Relaxed structures: OsSi3 on amorphous HfO2

The learned potential PET-MAD made the oxide and the electrode by melting and quenching. DFT then relaxed the atoms toward forces of 0.1 eV/Å.

A periodic stack of oxide and electrode (Hf42O84Os22Si65), relaxed in r2SCAN:
213
Lattice="10.5 0 0 0 10.5 0 0 0 27.4702" pbc="T T T"
Hf 6.497 4.261 0.127
Hf 7.074 7.454 0.076
Hf 1.373 1.663 0.361
Hf 2.717 4.747 0.386
Hf 0.297 8.593 0.422
O 8.17 5.726 0.484
Hf 8.347 1.405 0.719
O 2.031 10.297 0.848
O 6.569 2.426 1.211
O 0.518 5.069 1.312
O 9.718 10.039 1.286
O 10.143 2.114 1.35
O 1.823 8.008 1.62
O 4.499 9.954 1.702
O 2.211 2.947 1.846
O 7.392 0.009 1.943
O 2.935 5.736 2.038
O 7.19 7.756 2.038
O 6.214 5.044 2.079
O 9.873 7.535 2.068
O 8.413 3.787 2.397
Hf 10.372 3.6 2.719
Hf 8.032 5.909 2.692
Hf 2.762 9.504 2.722
Hf 8.676 9.05 2.812
Hf 1.252 6.412 2.882
O 4.699 1.846 3.019
Hf 6.336 3.313 3.106
Hf 5.837 0.239 3.169
O 1.998 0.704 3.569
O 9.863 5.434 3.598
Hf 2.997 2.753 3.7
O 1.648 4.375 3.971
O 2.098 8.077 4.106
O 4.392 9.599 4.147
O 7.109 1.806 4.248
O 9.94 2.325 4.244
O 4.684 3.897 4.269
O 8.381 7.364 4.318
O 9.751 9.873 4.348
O 7.017 9.573 4.475
O 7.444 4.621 4.618
O 5.508 6.634 4.84
Hf 0.632 0.874 5.082
O 0.826 6.316 5.413
Hf 5.413 8.427 5.404
O 1.963 2.445 5.547
Hf 8.331 2.772 5.64
Hf 9.247 6.035 5.55
Hf 5.37 4.939 5.827
Hf 8.496 9.596 6.018
Hf 1.546 4.445 6.085
Hf 1.712 8.082 6.092
O 9.856 4.109 6.157
O 9.171 0.989 6.306
O 3.446 4.938 6.315
O 1.219 9.935 6.307
O 3.735 8.201 6.586
O 6.515 3.337 6.657
O 9.689 8.012 6.675
O 6.736 8.83 6.893
Si 7.827 5.761 7.867
Si 9.648 7.211 8.223
Si 6.569 2.707 8.254
Si 3.86 7.934 8.325
Os 8.432 0.894 8.385
Si 4.45 1.386 8.414
Si 1.82 6.67 8.55
Si 6.795 9.287 8.562
Si 5.759 6.447 8.681
Si 0.309 1.084 9.128
Si 2.55 4.453 9.163
Si 8.989 3.095 9.411
Os 4.526 9.745 9.547
Si 1.935 9.634 9.723
Os 7.049 4.579 9.757
Si 9.161 9.524 9.807
Si 6.455 0.835 9.912
Os 7.73 7.465 9.886
Si 2.675 1.781 9.951
Os 0.304 7.689 10.139
Os 0.738 3.338 10.313
Si 4.63 4.275 10.428
Si 9.742 5.439 10.64
Si 1.78 5.89 10.941
Os 9.326 1.201 11.065
Si 6.083 6.331 11.19
Si 6.361 9.237 11.316
Si 7.711 3.132 11.623
Si 4.108 8.401 11.583
Si 4.481 2.058 11.656
Os 2.971 0.043 11.795
Si 1.036 1.416 11.85
Os 3.909 6.083 12.071
Os 6.631 1.078 12.298
Os 8.039 5.515 12.312
Si 1.319 8.802 12.259
Si 9.697 9.785 12.418
Si 0.771 3.737 12.685
Si 5.824 4.95 13.278
Si 8.715 1.665 13.392
Os 2.681 2.301 13.535
Si 1.841 6.815 13.475
Si 8.241 7.568 13.569
Os 5.244 9.41 13.611
Si 10.107 5.901 13.655
Si 3.098 4.617 13.8
Si 5.136 2.721 13.894
Si 4.761 7.077 14.16
Os 8.108 9.923 14.21
Si 3.21 10.455 14.235
Os 9.453 3.681 14.42
Si 6.224 0.751 14.808
Si 0.145 9.647 14.896
Si 0.957 2.719 15.078
Os 6.935 6.088 15.098
Os 2.886 6.238 15.645
Si 6.557 8.463 15.557
Si 7.368 3.735 15.667
Os 9.295 7.89 15.815
Si 3.181 1.906 15.89
Si 9.269 5.517 16.012
Si 3.925 8.536 16.048
Si 4.926 4.922 16.055
Si 1.238 7.874 16.321
Si 8.82 0.073 16.436
Os 5.471 2.475 16.354
Os 2.145 10.176 16.388
Si 9.475 2.398 16.545
Si 1.4 4.776 16.758
Os 1.293 2.362 17.435
Si 6.233 6.457 17.384
Si 6.641 0.526 17.503
Si 4.191 0.238 17.69
Os 5.749 8.805 17.839
Si 0.314 0.253 17.923
Si 8.118 8.758 17.879
Si 7.521 2.693 18.018
Si 3.428 5.736 18.001
Si 10.08 5.276 18.204
Si 10.101 7.583 18.234
Si 4.639 3.758 18.404
Si 1.695 8.866 18.669
Si 3.181 1.96 18.902
Si 6.666 4.703 18.883
Si 9.969 3.047 19.073
Si 1.705 4.2 19.087
Si 4.085 7.715 19.173
O 7.26 5.175 20.35
O 2.922 1.754 20.546
O 4.587 7.525 20.791
Hf 7.083 7.89 20.874
O 0.744 6.479 21.055
O 5.686 2.763 21.192
Hf 7.901 3.433 21.291
O 8.865 8.635 21.375
O 7.836 1.351 21.458
Hf 0.393 8.313 21.451
O 0.163 0 21.642
O 6.297 9.464 21.745
Hf 3.805 3.194 21.813
O 9.602 4.146 21.85
Hf 0.922 4.717 21.898
Hf 2.002 0.654 22.03
O 4.068 0.102 22.054
O 2.225 9.025 22.231
Hf 5.895 1.028 22.267
O 3.182 4.96 22.264
O 6.944 6.757 22.471
Hf 4.31 8.651 22.454
Hf 8.875 0.084 22.639
O 1.707 2.665 22.563
O 7.447 3.749 23.274
O 4.615 2.263 23.436
O 0.213 8.079 23.509
O 9.671 1.489 23.788
O 0.993 5.316 23.78
O 7.062 0.877 23.889
O 3.199 7.499 23.948
O 1.909 0.484 24.056
Hf 6.942 5.634 24.059
O 8.423 9.272 24.128
O 5.218 9.036 24.217
Hf 2.861 5.408 24.305
O 4.979 5.699 24.388
Hf 1.818 9.024 24.503
Hf 0.946 2.421 24.745
O 2.85 3.464 24.852
Hf 8.176 2.499 24.982
O 9.868 3.604 25.052
O 8.716 5.804 25.129
Hf 9.405 7.736 25.122
O 6.835 7.449 25.254
Hf 6.854 9.778 25.354
Hf 4.526 2.55 25.567
O 6.362 3.511 25.592
Hf 4.67 7.401 25.632
O 5.312 0.707 25.941
O 0.431 9.043 25.882
O 3.151 8.892 26.097
O 0.382 1.259 26.224
O 7.958 0.852 26.326
O 3.014 6.057 26.275
O 10.469 6.793 26.735
O 8.467 8.642 26.747
O 3.135 1.55 26.757
O 1.196 3.683 26.813
Hf 9.888 4.853 26.775
O 8.399 3.318 27.038
O 5.636 8.869 26.953
O 5.646 6.131 27.058
Hf 4.013 10.266 27.222
O 4.442 3.767 27.347

A periodic stack of oxide and electrode (Hf42O84Os22Si65), relaxed in r2SCAN:
213
Lattice="10.5 0 0 0 10.5 0 0 0 27.3962" pbc="T T T"
Hf 2.66 7.974 0.064
O 6.955 1.237 0.186
O 4.181 3.828 0.164
O 1.866 6.043 0.521
Hf 3.012 2.088 0.639
Hf 6.356 3.117 0.8
Hf 6.179 6.739 0.84
Hf 5.521 10.46 0.806
O 8.304 3.81 0.888
O 4.187 6.803 0.886
O 9.81 5.942 0.967
O 1.092 8.728 1.048
O 6.674 8.746 1.036
O 3.834 9.302 1.188
O 9.188 8.673 1.424
O 1.906 3.599 1.573
O 4.782 1.832 1.738
Hf 10.308 3.955 1.701
Hf 3.386 5.104 1.8
Hf 10.447 10.448 1.792
O 1.935 0.875 1.855
O 5.547 4.837 2.046
O 10.139 1.997 2.293
O 7.458 6.55 2.281
Hf 0.169 7.25 2.258
O 7.012 2.549 2.798
O 8.619 0.04 2.906
O 5.836 10.3 2.862
Hf 7.556 8.725 2.985
O 2.247 7.686 3.139
O 0.542 5.379 3.202
Hf 3.902 8.969 3.187
Hf 7.042 4.846 3.487
O 5.507 7.851 3.534
O 8.909 3.981 3.675
O 3.394 5.401 3.72
O 9.274 7.688 3.752
O 0.675 10.141 3.773
Hf 1.81 1.487 3.856
Hf 5.338 1.768 3.851
Hf 8.706 1.762 3.934
O 3.31 2.795 3.9
O 3.667 0.283 4.099
O 5.675 3.789 4.534
O 0.236 2.497 4.699
O 7.123 6.241 4.899
Hf 0.116 4.446 4.972
O 6.954 1.217 5.069
Hf 2.471 6.75 5.076
O 7.398 8.924 5.082
O 3.666 8.503 5.287
Hf 3.957 4.028 5.519
O 0.633 7.734 5.454
O 9.302 0.535 5.622
Hf 5.612 7.559 5.635
O 1.945 4.759 5.681
Hf 8.814 7.225 5.738
Hf 0.423 9.741 5.74
O 1.804 0.687 5.846
O 4.36 6.044 5.901
O 4.391 1.971 6.008
O 9.475 5.464 6.143
Hf 3.714 0.132 6.223
Hf 7.6 10.376 6.521
O 5.51 9.678 6.797
O 9.332 8.945 7.002
O 7.077 7.386 7.066
Si 6.372 3.63 7.773
Si 2.107 6.778 7.991
Si 2.578 9.073 8.181
Si 5.156 9.464 8.589
Si 6.625 7.459 8.689
Si 10.067 3.724 8.822
Si 9.458 8.924 8.763
Si 4.215 4.662 8.881
Si 6.876 1.587 9.107
Si 7.921 4.893 9.086
Si 0.224 6.039 9.318
Os 4.214 7.268 9.273
Si 2.604 2.646 9.496
Si 0.971 10.091 9.553
Si 4.456 1.135 9.658
Os 7.387 9.754 9.666
Os 8.609 7.046 9.955
Os 0.312 1.949 10.237
Os 6.001 3.553 10.341
Si 9.396 0.123 10.825
Si 8.51 3.143 10.765
Si 2.258 6.503 10.856
Si 5.011 5.742 10.997
Si 0.76 4.241 11.17
Si 4.86 8.445 11.166
Os 3.185 4.195 11.293
Si 2.134 9.102 11.415
Si 7.416 5.486 11.54
Si 7.546 8.232 11.713
Si 6.511 0.066 11.838
Si 10.124 6.495 11.764
Os 4.035 0.049 11.879
Si 2.335 1.883 12.015
Si 5.074 2.356 12.297
Si 10.291 2.154 12.592
Os 9.295 4.431 12.814
Si 3.507 6.055 13.027
Os 5.759 6.982 12.952
Si 9.881 9.517 12.954
Os 1.179 7.788 13.188
Si 7.252 1.489 13.611
Si 5.032 9.194 13.638
Si 3.268 3.583 13.817
Si 2.573 10.046 13.807
Si 6.992 4.694 13.861
Os 7.599 9.249 13.909
Si 0.327 5.659 14.21
Os 1.54 1.72 14.38
Os 9.368 0.939 14.48
Os 5.489 2.829 14.744
Si 9.917 3.262 14.898
Si 7.164 7.097 14.897
Si 9.688 7.769 14.976
Os 2.527 5.679 15.174
Si 4.619 7.072 15.277
Si 6.003 0.264 15.356
Os 8.746 5.428 15.538
Si 1.94 8.106 15.457
Si 3.646 1.4 15.61
Os 3.992 9.418 15.828
Si 1.657 3.576 15.929
Si 0.501 0.388 16.141
Si 8.577 9.8 16.1
Si 7.026 3.96 16.329
Si 4.489 4.646 16.299
Si 8.366 1.853 16.607
Si 5.769 2.166 17.148
Os 6.371 6.358 17.096
Si 5.835 8.599 17.12
Os 0.059 8.683 17.185
Si 1.412 6.349 17.283
Si 8.77 6.873 17.61
Si 2.544 9.103 17.644
Os 6.883 0.136 17.684
Si 10.089 4.917 17.672
Si 2.259 2.505 17.984
Os 3.894 0.661 18.066
Si 10.056 2.601 18.068
Os 0.78 0.689 18.545
Si 4.301 3.527 18.52
Si 9.067 10.253 18.562
Si 5.955 5.186 19.065
Si 2.696 7.066 19.125
Si 5.012 7.333 19.172
Si 0.832 8.653 19.501
Si 5.423 9.808 19.456
Si 2.588 10.411 19.858
O 7.151 4.935 20.254
Hf 8.588 6.536 20.62
O 10.449 7.714 20.583
O 7.708 8.208 20.87
Hf 1.654 2.462 21.074
O 5.626 10.136 21.117
O 2.844 0.676 21.279
O 2.029 4.48 21.332
O 5.357 2.692 21.544
O 10.458 2.197 21.85
O 9.959 5.582 21.795
Hf 1.306 6.522 21.78
Hf 6.428 4.241 22.07
Hf 4.603 1.058 22.371
Hf 7.192 9.338 22.391
O 9.152 10.204 22.506
O 7.575 6.01 22.618
O 8.038 3.357 22.678
O 2.842 2.46 22.826
O 3.206 6.529 22.758
Hf 8.976 1.626 23.081
O 1.005 7.983 23.142
O 6.791 0.754 23.197
Hf 2.998 4.421 23.178
O 5.731 8.188 23.374
O 3.519 9.825 23.449
O 5.077 4.536 23.588
Hf 9.436 4.812 23.634
O 1.123 5.117 23.717
O 8.281 8.341 23.904
Hf 10.24 9.182 23.986
Hf 3.746 7.933 24.132
O 4.655 1.413 24.377
O 9.969 3 24.366
Hf 6.984 6.942 24.467
O 0.771 0.383 24.58
O 7.739 5.05 24.904
Hf 2.987 0.479 25.118
O 8.566 1.028 25.063
O 3.022 4.284 25.254
Hf 6.487 1.079 25.35
O 10 5.82 25.4
O 5.116 6.629 25.36
O 2.369 6.981 25.572
Hf 5.022 4.549 25.69
Hf 1.384 5.333 25.926
O 9.937 8.707 25.863
O 3.22 9.172 25.877
Hf 10.376 1.773 25.97
O 6.219 2.969 25.972
O 6.555 9.729 26.104
O 1.873 1.775 26.388
O 7.703 7.18 26.605
O 4.246 0.891 26.802
Hf 8.611 5.256 26.82
O 10.48 3.705 26.954
Hf 8.42 9.189 26.952
O 6.483 5.076 27.142
O 9.73 0.441 27.366

A periodic stack of oxide and electrode (Hf42O84Os22Si65), relaxed in r2SCAN:
213
Lattice="10.5 0 0 0 10.5 0 0 0 27.2247" pbc="T T T"
O 0.917 9.027 0.09
O 5.499 3.337 0.263
Hf 1.221 0.509 0.353
O 9.565 0.395 0.578
Hf 4.67 5.641 0.595
O 3.381 7.38 0.623
O 9.526 7.375 0.565
O 7.616 9.199 0.605
O 6.757 5.428 0.656
Hf 7.811 3.638 1.1
Hf 7.543 7.238 1.077
Hf 1.246 7.371 1.153
Hf 3.889 2.634 1.263
O 5.107 0.645 1.396
O 7.385 1.605 1.668
O 1.888 3.284 1.686
O 2.605 10.061 1.715
Hf 4.359 9.079 1.82
O 4.21 4.57 2.158
O 5.789 7.517 2.227
O 0.768 0.902 2.354
O 9.437 3.118 2.352
O 0.692 5.832 2.394
Hf 9.243 1.005 2.567
O 0.294 8.427 2.746
O 8.171 6.557 2.867
O 6.801 3.933 2.996
O 4.416 2.271 3.225
O 7.731 10.132 3.207
Hf 6.083 1.036 3.268
O 2.904 8.09 3.26
Hf 0.947 4.025 3.375
Hf 1.517 9.877 3.508
O 4.854 9.924 3.602
Hf 10.03 6.907 3.943
Hf 4.717 4.132 4.127
O 2.55 4.93 4.181
Hf 6.677 7.066 4.252
O 8.454 1.838 4.367
O 9.866 4.88 4.419
O 10.151 10.49 4.424
O 4.904 6.137 4.511
Hf 8.06 3.859 4.559
O 1.042 2.513 4.833
Hf 2.905 6.855 4.802
O 8.615 7.947 4.919
O 2.661 0.176 5.086
O 1.034 7.273 5.164
Hf 7.952 9.8 5.172
O 6.303 0.603 5.269
O 6.205 3.341 5.407
O 6.256 8.6 5.434
O 7.361 5.631 5.591
O 3.782 3.41 5.746
Hf 4.636 9.994 5.729
Hf 9.998 1.544 5.805
Hf 2.583 1.957 6.21
O 3.589 8.193 6.246
O 8.918 3.135 6.414
O 8.94 0.053 6.812
O 4.285 1.149 6.902
O 0.908 1.56 7.327
Hf 5.384 2.988 7.295
Si 7.038 5.42 7.295
Si 8.165 3.358 7.923
Si 4.123 7.938 7.858
Si 3.26 4.348 8.193
Si 9.258 5.848 8.338
Si 1.024 4.918 8.488
Os 5.14 5.943 8.576
Si 5.483 9.767 8.642
Si 8.807 10.33 8.578
Si 6.88 1.198 8.742
Si 0.365 1.635 8.988
Si 6.696 7.835 9.219
Si 0.288 9.685 9.463
Si 1.086 7.085 9.587
Os 9.171 7.883 9.596
Si 2.697 8.805 9.622
Os 9.731 3.68 9.653
Si 3.353 2.507 10.159
Si 5.341 4.45 10.381
Os 2.877 5.082 10.488
Si 4.413 0.15 10.58
Os 1.944 0.504 10.573
Os 5.781 2.197 10.728
Si 4.394 6.967 10.745
Si 9.134 5.735 10.924
Si 7.694 3.689 11.122
Os 6.775 6.364 11.125
Si 7.568 0.756 11.298
Si 10.296 2.097 11.375
Si 0.768 4.398 11.46
Os 9.648 10.262 11.546
Si 10.315 7.838 11.702
Si 1.983 6.825 11.978
Os 3.481 8.78 12.08
Si 3.628 4.602 12.664
Si 5.763 8.031 12.666
Si 1.932 1.5 12.767
Si 7.881 9.407 12.823
Os 5.854 0.062 12.923
Si 1.374 9.684 12.909
Si 5.145 2.578 13.062
Si 5.874 5.194 13.132
Os 10.249 5.901 13.246
Si 8.015 6.843 13.264
Si 8.624 3.819 13.389
Os 0.394 3.153 13.486
Si 10.04 0.862 13.646
Si 3.578 0.051 13.971
Os 9.84 8.727 13.968
Si 2.043 5.522 14.206
Os 3.031 2.945 14.366
Si 3.772 7.731 14.419
Si 6.835 1.375 14.706
Os 6.175 6.872 14.825
Si 5.928 9.376 15.156
Os 8.932 2.215 15.369
Si 5.193 3.085 15.488
Si 9.821 4.745 15.478
Si 0.311 7.19 15.541
Si 8.202 8.104 15.701
Si 0.874 2.871 15.912
Si 9.85 10.37 15.868
Si 3.035 1.41 16.145
Si 3.076 4.488 16.156
Si 7.495 5.303 16.156
Os 3.651 9.621 16.163
Os 2.578 6.793 16.33
Si 5.416 0.809 16.782
Si 4.961 7.539 16.804
Os 7.649 10.317 16.869
Os 5.266 5.002 17.027
Si 1.324 0.052 17.186
Os 9.314 6.376 17.429
Si 8.141 2.119 17.703
Os 1.347 4.433 17.87
Si 5.894 2.913 18.083
Si 2.138 2.107 18.241
Si 8.595 8.55 18.152
Si 2.409 8.719 18.169
Si 6.247 8.833 18.397
Si 6.864 6.386 18.451
Si 1 6.76 18.473
Si 3.602 4.681 18.634
Si 9.563 3.908 18.653
Si 4.287 1.583 19.206
Si 4.273 9.655 19.485
Si 8.639 5.695 19.762
O 1.142 6.814 20.231
O 3.704 4.908 20.309
O 1.34 0.15 20.597
Hf 1.55 4.779 20.728
O 4.371 1.892 20.89
O 9.415 8.563 20.939
Hf 0.967 8.803 21.107
O 1.639 2.837 21.384
O 5.083 7.339 21.361
Hf 5.454 5.405 21.469
Hf 2.622 1.062 21.738
O 6.495 3.559 21.672
O 8.132 1.231 21.804
O 10.26 4.629 21.968
O 6.395 9.947 21.958
Hf 6.16 1.527 22.096
Hf 9.357 6.686 22.233
Hf 8.526 9.797 22.241
Hf 4.677 8.988 22.287
O 7.329 5.794 22.411
O 2.573 9.299 22.48
O 0.641 7.492 22.723
O 2.306 4.903 22.792
O 10.432 9.942 22.914
O 4.388 0.667 23.108
Hf 8.018 3.887 23.09
Hf 0.91 3.417 23.284
O 4.888 5.568 23.332
O 8.048 8.044 23.252
O 1.952 1.65 23.64
O 6.884 2.257 23.847
O 9.575 2.755 23.983
O 9.222 5.573 24.045
O 5.294 8.293 24.165
Hf 1.156 8.919 24.221
Hf 6.683 6.703 24.264
Hf 3.234 5.241 24.581
O 4.139 3.246 24.734
O 7.012 4.639 24.73
O 2.56 7.184 24.784
Hf 3.516 1.229 24.937
O 1.43 4.175 25.079
O 10.209 7.939 25.206
O 2.871 9.791 25.252
O 0.237 0.023 25.515
Hf 5.987 3.088 25.485
Hf 9.364 1.562 25.587
O 8.078 10.447 25.576
O 5.389 1.089 25.747
O 4.943 6.265 25.807
Hf 4.046 8.186 25.769
Hf 9.558 6.125 25.933
O 7.73 7.111 26.011
O 7.722 2.383 26.569
Hf 9.37 9.163 26.622
O 0.334 2.286 26.74
O 2.888 1.609 26.941
O 3.198 4.564 26.934
O 0.957 6.083 26.851
Hf 1.16 4.078 27.13
O 5.179 9.176 27.116
Hf 6.635 0.343 27.171
O 9.384 4.499 27.165

A periodic stack of oxide and electrode (Hf42O84Os22Si65), relaxed in r2SCAN:
213
Lattice="10.5 0 0 0 10.5 0 0 0 27.2878" pbc="T T T"
Hf 5.901 1.899 0.099
Hf 3.465 9.423 0.168
Hf 8.466 9.788 0.253
O 9.987 8.303 0.508
O 2.163 0.57 0.647
Hf 6.004 7.098 0.707
O 1.876 5.642 0.885
O 4.409 5.682 0.923
O 4.67 0.414 1.167
O 2.017 8.249 1.227
O 7.371 0.823 1.272
O 9.849 5.223 1.393
O 7.074 8.696 1.402
O 7.278 5.658 1.54
O 0.202 2.547 1.593
O 2.964 3.239 1.715
O 5.664 2.895 1.771
O 4.506 8.432 1.765
O 9.74 10.421 1.845
Hf 1.033 4.318 2.252
Hf 3.061 1.241 2.444
Hf 0.271 8.784 2.5
Hf 8.812 1.669 2.572
Hf 4.688 4.296 2.598
Hf 3.202 7.038 2.556
Hf 5.989 9.984 2.694
O 8.149 3.479 2.938
Hf 8.516 5.461 3.125
O 1.793 10.283 3.12
O 5.173 6.215 3.217
O 9.243 7.517 3.177
O 1.268 7.051 3.296
O 2.728 5 3.465
O 7.571 0.432 3.703
O 4.454 0.477 3.756
O 10.317 4.584 3.92
O 2.22 2.166 4.178
O 5.797 8.84 4.344
O 9.846 1.569 4.428
O 5.08 3.683 4.499
O 3.405 7.634 4.473
O 10.346 9.438 4.563
O 7.582 6.33 4.78
Hf 1.181 0.406 4.944
Hf 1.812 6.398 5.161
Hf 5.327 6.71 5.202
Hf 9.036 7.847 5.182
Hf 3.186 3.682 5.327
Hf 8.163 0.654 5.616
Hf 10.173 3.369 5.66
Hf 4.771 10.083 5.721
O 6.193 1.111 5.802
O 1.417 4.427 5.827
O 3.648 5.626 5.852
O 0.164 7.083 5.946
O 8.178 2.884 5.952
O 8.014 9.27 6.056
O 2.706 10.136 6.099
Hf 6.241 3.156 6.41
O 0.636 1.735 6.57
O 4.053 2.632 6.732
O 5.104 8.177 6.66
O 5.939 5.213 6.774
Si 10.186 4.868 7.965
Si 2.611 10.043 8.073
Si 5.58 8.571 8.22
Si 0.805 1.208 8.256
Si 7.164 0.8 8.411
Si 3.987 2.355 8.42
Si 5.639 5.186 8.479
Si 10.322 8.526 8.742
Os 4.879 0.174 8.851
Si 8.873 6.604 8.912
Si 1.664 5.612 9.146
Os 9.308 0.176 9.22
Os 6.293 2.957 9.217
Si 8.777 2.646 9.333
Os 6.573 7.078 9.665
Si 1.444 2.957 9.839
Os 3.576 4.236 9.771
Os 1.984 8.194 9.814
Si 4.046 6.625 10.065
Si 7.548 4.812 10.179
Os 9.937 4.549 10.413
Si 8.311 8.662 10.402
Si 3.25 10.209 10.587
Si 5.805 9.194 10.729
Si 0.636 10.125 10.711
Si 5.803 1.199 10.805
Si 0.206 6.861 10.782
Si 8.061 0.657 11.181
Si 5.378 3.778 11.483
Os 1.813 1.427 11.966
Si 10.2 2.742 12.047
Si 2.933 3.559 12.01
Si 3.206 7.873 12.02
Si 6.559 5.953 12.056
Si 4.164 1.329 12.438
Os 4.05 5.629 12.439
Os 0.855 8.427 12.552
Si 8.986 7.82 12.726
Si 10.335 5.118 12.771
Os 4.938 9.482 13
Si 0.12 0.116 13.333
Os 8.444 1.48 13.332
Si 7.483 9.608 13.382
Si 7.108 3.563 13.534
Si 1.847 6.209 13.534
Si 2.6 9.915 13.579
Si 5.388 7.306 13.737
Si 6.104 1.133 13.793
Os 8.261 5.651 13.894
Os 4.623 3.152 13.994
Si 2.098 1.91 14.348
Si 9.622 3.469 14.353
Si 4.349 5.462 14.847
Si 0.805 8.061 15.034
Si 9.634 0.973 15.469
Si 5.233 9.403 15.515
Os 7.323 0.354 15.713
Si 9.344 6.921 15.722
Si 7.567 8.45 15.698
Os 1.372 10.405 15.679
Si 2.819 3.835 15.765
Si 5.109 1.708 15.908
Si 7.352 5.219 16.07
Os 2.461 6.346 16.055
Os 0.651 2.769 16.156
Os 5.648 7.011 16.231
Si 2.912 8.649 16.309
Si 0.469 5.103 16.562
Os 5.201 4.001 16.855
Si 7.055 2.409 17.208
Os 3.871 0.132 17.257
Si 9.192 3.216 17.504
Si 0.076 9.589 17.73
Si 8.228 9.831 17.726
Si 1.638 0.971 17.885
Os 9.003 5.674 17.941
Si 7.585 7.569 17.89
Si 6.217 0.44 18.071
Si 3.908 2.352 18.053
Si 3.285 5.021 18.054
Si 6.465 5.329 18.393
Si 2.317 7.138 18.365
Si 1.632 3.279 18.503
Si 0.048 7.327 18.783
Si 5.449 7.509 18.777
Si 3.632 9.045 18.948
Si 10.112 4.037 19.426
Hf 0.935 10.044 20.312
O 0.09 8.02 20.356
O 2.983 9.713 20.443
Hf 3.457 5.983 20.946
O 9.687 3.578 21.025
O 3.321 4.023 21
O 4.646 1.324 21.241
O 1.141 1.413 21.314
O 6.522 9.231 21.315
O 4.37 7.848 21.386
O 9.717 10.225 21.437
O 7.87 1.332 21.566
O 8.299 6.593 21.587
Hf 6.33 7.23 21.617
Hf 2.907 2.356 21.843
O 1.8 6.304 21.821
O 6.787 3.921 21.907
Hf 4.529 9.788 21.97
Hf 9.773 1.736 22.116
Hf 0.19 7.374 22.246
Hf 6.195 2.052 22.33
Hf 8.539 4.759 22.325
O 5.053 5.761 22.384
Hf 8.071 9.798 22.598
O 1.357 8.893 22.789
O 3.127 0.638 23.19
O 6.128 0.19 23.327
O 4.37 2.932 23.396
O 10.179 5.689 23.389
O 9.313 8.342 23.506
O 1.787 3.092 23.559
O 9.417 3.192 23.594
O 6.747 8.098 23.603
O 8.947 0.701 23.814
O 4.181 8.91 23.808
Hf 5.592 4.586 23.916
O 7.478 5.422 24.022
O 6.741 2.79 24.231
Hf 2.335 9.574 24.328
Hf 0.569 4.293 24.64
Hf 8.258 7.156 24.801
Hf 3.186 1.943 24.916
Hf 5.822 9.495 25.057
Hf 8.361 2.102 25.218
O 1.489 0.751 25.273
O 4.499 5.288 25.368
O 1.769 5.639 25.626
O 4.012 0.116 25.73
O 7.753 8.802 25.865
O 6.808 0.641 25.995
O 9.703 6.212 26.024
O 2.063 8.459 26.018
O 9.846 3.436 26.086
O 1.905 3.133 26.178
O 4.39 2.829 26.365
O 7.117 6.323 26.464
O 9.457 0.831 26.572
O 5.037 8.336 26.57
Hf 3.28 4.656 26.748
O 7.42 3.216 26.859
Hf 0.714 1.656 27.031
Hf 0.919 7.058 26.982
Hf 8.448 4.947 27.217
